Relaxed structures: TiNBr on GeS

In the stack, the two sheets are strained by up to about 3% to share a cell.

The stack (Br20Ge16N20S16Ti20), relaxed in r2SCAN+rVV10:
92
Lattice="8.4804 0 0 -1.7696 15.4217 0 0 0 25.457" pbc="T T F"
Ge 5.923 0.676 7.007
Ge 0.404 2.603 7.007
Ge 3.359 4.53 6.996
Ge 6.321 6.46 7.001
Ge 0.795 8.386 6.994
Ge 3.757 10.316 7.004
Ge 6.714 12.242 7.005
Ge 1.195 14.17 7.01
S 8.283 0.292 7.294
S 2.759 2.219 7.308
S 5.721 4.148 7.273
S 0.196 6.075 7.301
S 3.156 8.004 7.273
S 6.113 9.932 7.307
S 0.594 11.859 7.293
S 3.551 13.787 7.314
S 5.526 1.259 9.314
S 0.004 3.18 9.315
S 2.964 5.104 9.298
S 5.917 7.033 9.309
S 0.398 8.955 9.297
S 3.353 10.887 9.316
S 6.315 12.82 9.313
S 0.796 14.746 9.321
Ge 3.166 1.642 9.621
Ge 6.121 3.584 9.582
Ge 0.603 5.495 9.61
Ge 3.55 7.422 9.577
Ge 6.519 9.344 9.614
Ge 0.989 11.269 9.599
Ge 3.956 13.202 9.624
Ge -1.567 15.14 9.604
Br 4.552 0.167 12.961
Br 0.975 1.713 12.96
Br 5.89 3.243 12.98
Br 2.324 4.793 12.963
Br 7.226 6.339 12.963
Br 3.67 7.885 12.983
Br 0.098 9.425 12.963
Br 5.005 10.969 12.961
Br 1.44 12.517 12.969
Br 6.346 14.044 12.967
Ti 0.308 0.172 14.952
Ti 5.219 1.71 14.959
Ti 1.649 3.25 14.954
Ti 6.564 4.798 14.957
Ti 2.993 6.337 14.959
Ti -0.578 7.879 14.954
Ti 4.337 9.428 14.96
Ti 0.766 10.966 14.955
Ti 5.677 12.503 14.955
Ti 2.11 14.049 14.955
N 7.005 0.941 15.381
N 3.435 2.482 15.381
N -0.134 4.025 15.38
N 4.777 5.566 15.381
N 1.209 7.109 15.379
N 6.12 8.652 15.381
N 2.55 10.195 15.381
N -1.017 11.736 15.38
N 3.892 13.277 15.38
N 0.323 14.821 15.379
N 6.348 14.049 16.05
N 4.549 0.168 16.055
N 0.979 1.711 16.052
N 5.891 3.254 16.056
N 2.321 4.795 16.053
N 7.233 6.339 16.051
N 3.664 7.88 16.057
N 0.095 9.422 16.051
N 5.007 10.966 16.056
N 1.437 12.508 16.054
Ti 2.765 0.938 16.483
Ti 7.675 2.483 16.483
Ti 4.105 4.024 16.483
Ti 0.539 5.567 16.482
Ti 5.447 7.11 16.482
Ti 1.879 8.651 16.482
Ti 6.794 10.193 16.484
Ti 3.219 11.738 16.484
Ti -0.349 13.281 16.481
Ti 4.565 14.818 16.481
Br 7.005 0.941 18.463
Br 3.434 2.483 18.464
Br -0.132 4.025 18.464
Br 4.779 5.567 18.464
Br 1.208 7.11 18.464
Br 6.12 8.652 18.464
Br 2.549 10.193 18.464
Br -1.017 11.737 18.464
Br 3.894 13.278 18.464
Br 0.323 14.821 18.464
